Relaxed structures: Cd0.3125Mg0.6875Se/Hg0.6875Mg0.3125S on MgS0.3125Se0.6875(001)

Each layer is strained to the substrate's lattice, and an alloy is one quasirandom cell.

Bulk Cd0.3125Mg0.6875Se, strained in its (001) plane (5 Cd, 11 Mg and 16 Se atoms), relaxed in r2SCAN+rVV10:
32
Lattice="8.2647 0 0 0 8.2647 0 0 0 12.3795" pbc="T T T"
Cd 0.021 4.144 0.803
Mg 4.13 4.133 0.756
Cd 0.008 8.249 0.776
Cd 4.119 8.23 0.751
Se 6.142 4.195 2.33
Se 2.138 4.133 2.374
Se 6.191 8.22 2.376
Se 2.069 8.262 2.411
Mg 2.067 2.071 3.897
Cd 6.181 2.088 3.915
Mg 2.068 6.194 3.905
Mg 6.196 6.197 3.908
Se 4.136 6.206 5.427
Se 8.26 6.194 5.422
Se 0.05 2.068 5.471
Se 4.067 2.077 5.492
Mg 8.254 4.141 6.961
Mg 4.134 4.161 6.971
Mg 4.138 8.256 6.966
Mg 8.256 8.254 6.962
Se 6.196 4.132 8.494
Se 2.06 4.197 8.453
Se 2.067 8.203 8.458
Se 6.196 8.263 8.5
Cd 2.084 2.07 10.008
Mg 6.198 2.067 10.019
Mg 2.068 6.197 10.033
Mg 6.196 6.197 10.023
Se 4.129 6.13 11.539
Se 0.002 6.192 11.515
Se 4.189 2.103 11.595
Se 8.225 2.07 11.561

Bulk Hg0.6875Mg0.3125S, strained in its (001) plane (11 Hg, 5 Mg and 16 S atoms), relaxed in r2SCAN+rVV10:
32
Lattice="8.2647 0 0 0 8.2647 0 0 0 11.5835" pbc="T T T"
Hg 4.152 4.179 0.623
Hg 8.261 4.141 0.655
Hg 8.245 8.245 0.66
Mg 4.131 8.263 0.69
S 2.077 4.124 2.121
S 2.115 8.26 2.087
S 6.129 8.259 2.109
S 6.202 4.13 2.151
Hg 2.076 2.047 3.618
Hg 6.179 2.048 3.63
Hg 2.082 6.201 3.611
Hg 6.194 6.209 3.624
S 8.263 2.072 5.107
S 4.136 6.124 5.137
S 0.005 6.194 5.09
S 4.124 2.112 5.161
Mg 4.132 4.129 6.55
Hg 8.233 4.138 6.636
Hg 4.148 8.24 6.56
Hg 8.255 8.26 6.587
S 6.087 4.133 8.047
S 2.149 4.219 7.991
S 2.072 8.197 8.047
S 6.196 8.262 8.097
Hg 2.141 2.092 9.417
Mg 6.198 2.072 9.384
Mg 2.067 6.197 9.442
Mg 6.154 6.192 9.399
S 8.237 6.188 10.7
S 8.22 2.067 10.753
S 4.122 6.303 10.786
S 4.246 1.996 10.864

A superlattice of the two layers (9 Cd, 18 Hg, 21 Mg, 24 S and 24 Se atoms), relaxed in r2SCAN:
96
Lattice="8.2647 0 0 0 8.2647 0 0 0 35.9308" pbc="T T T"
Mg 4.111 4.129 0.821
Cd 0.027 0.006 0.859
Cd 0.026 4.134 0.854
Cd 4.108 8.259 0.861
Se 2.132 4.131 2.437
Se 6.139 4.187 2.363
Se 6.203 8.219 2.439
Se 2.065 0.002 2.513
Mg 6.197 6.179 3.943
Mg 2.067 2.089 3.959
Cd 6.19 2.095 3.958
Mg 2.071 6.177 3.961
Se 8.256 6.191 5.446
Se 0.051 2.073 5.516
Se 4.074 2.07 5.526
Se 4.145 6.196 5.453
Mg 4.144 4.154 6.977
Mg 8.251 4.152 6.977
Mg 4.144 8.244 6.974
Mg 8.253 8.244 6.971
Se 2.066 4.204 8.437
Se 2.068 8.2 8.448
Se 6.197 4.133 8.487
Se 6.197 8.259 8.494
Cd 2.076 2.075 9.984
Mg 6.189 2.068 9.985
Mg 2.072 6.195 10.009
Mg 6.188 6.191 9.997
Se 8.211 2.078 11.525
Se 4.128 6.127 11.5
Se -0.001 6.185 11.469
Se 4.188 2.119 11.558
Mg 4.121 4.143 13.097
Cd 0.002 4.15 13.148
Cd 0.008 8.245 13.099
Cd 4.122 8.237 13.072
Se 2.136 4.138 14.698
Se 6.119 4.195 14.67
Se 6.19 8.188 14.69
Se 2.073 8.259 14.722
Mg 2.091 2.071 16.19
Cd 6.153 2.063 16.212
Mg 2.095 6.193 16.214
Mg 6.169 6.186 16.249
Se 0.048 2.066 17.697
Se 0.008 6.188 17.666
Se 4.058 1.969 17.793
Se 4.123 6.31 17.752
Hg 0.013 4.135 19.347
Hg 4.124 4.154 19.279
Hg 0.007 8.252 19.343
Mg 4.119 8.259 19.404
S 6.141 0.006 20.771
S 2.078 4.131 20.829
S 6.188 4.121 20.793
S 2.121 8.257 20.805
Hg 2.082 2.057 22.317
Hg 6.178 2.059 22.305
Hg 2.084 6.197 22.323
Hg 6.189 6.2 22.272
S 8.257 2.073 23.789
S 4.154 6.118 23.822
S 8.249 6.2 23.766
S 4.136 2.114 23.851
Mg 4.144 4.127 25.234
Hg 4.157 8.235 25.242
Hg 8.23 4.144 25.306
Hg 8.243 8.263 25.269
S 6.09 4.139 26.726
S 2.153 4.214 26.653
S 2.071 8.185 26.716
S 6.195 0 26.789
Hg 2.137 2.086 28.074
Mg 6.187 2.085 28.053
Mg 2.085 6.182 28.1
Mg 6.171 6.189 28.074
S 8.211 2.078 29.407
S 8.254 6.187 29.353
S 4.134 6.299 29.438
S 4.242 1.996 29.522
Hg 8.252 4.147 30.894
Hg 4.161 4.178 30.859
Mg 4.138 8.256 30.914
Hg 8.235 8.251 30.879
S 2.119 0.002 32.288
S 2.079 4.131 32.343
S 6.124 8.254 32.34
S 6.201 4.146 32.402
Hg 2.083 2.048 33.82
Hg 2.088 6.216 33.81
Hg 6.174 2.048 33.854
Hg 6.187 6.221 33.886
S 0.01 2.062 35.314
S 0.028 6.211 35.319
S 4.117 2.106 35.385
S 4.11 6.15 35.384
